Relaxed structures: Fm-3m PbTe(100) on Fm-3m RbCl(100)

1 cell of PbTe(100) on 1 of RbCl(100), with [01-1] along [011]; the film is strained by +0.7% and +0.7% in the plane and +0.1% along its normal. The learned potential PET-MAD placed the film on the substrate, for up to three pairs of terminations. DFT then relaxed up to 6 Å on each side of the interface, with the rest of the substrate held and the rest of the film rigid, and the same atoms of each slab alone.

The interface (6 Cl, 7 Pb, 6 Rb and 7 Te atoms), relaxed in r2SCAN+rVV10:
26
Lattice="4.634 0 0 0 4.634 0 0 0 53.76" pbc="T T F"
Cl 4.629 0.005 7.214
Rb 2.314 2.321 7.217
Rb 0.008 0.008 10.474
Cl 2.32 2.325 10.464
Cl 0 0 13.759
Rb 2.317 2.317 13.759
Rb 0 0 17.036
Cl 2.317 2.317 17.036
Rb 2.318 2.313 20.339
Cl 0.002 4.631 20.286
Rb 4.613 4.603 23.545
Cl 2.296 2.286 23.657
Pb 2.287 2.275 27.085
Te 4.595 4.573 27.077
Te 2.273 2.256 30.215
Pb 4.593 4.577 30.213
Pb 2.277 2.253 33.505
Te 4.594 4.57 33.505
Te 2.277 2.253 36.763
Pb 4.594 4.57 36.763
Pb 2.277 2.253 40.022
Te 4.594 4.57 40.022
Te 2.276 2.249 43.317
Pb 4.598 4.572 43.415
Pb 2.271 2.265 46.385
Te 4.59 4.572 46.531

The strained slab of Fm-3m PbTe(100) alone (7 Pb and 7 Te atoms), relaxed in r2SCAN+rVV10:
14
Lattice="4.634 0 0 0 4.634 0 0 0 33.6" pbc="T T F"
Te 4.586 4.574 7.052
Pb 2.265 2.264 7.216
Pb 4.589 4.575 10.164
Te 2.271 2.257 10.262
Pb 2.274 2.253 13.54
Te 4.591 4.57 13.54
Te 2.274 2.253 16.799
Pb 4.591 4.57 16.799
Pb 2.274 2.253 20.057
Te 4.591 4.57 20.057
Te 2.273 2.249 23.353
Pb 4.595 4.572 23.45
Pb 2.268 2.265 26.42
Te 4.587 4.572 26.567
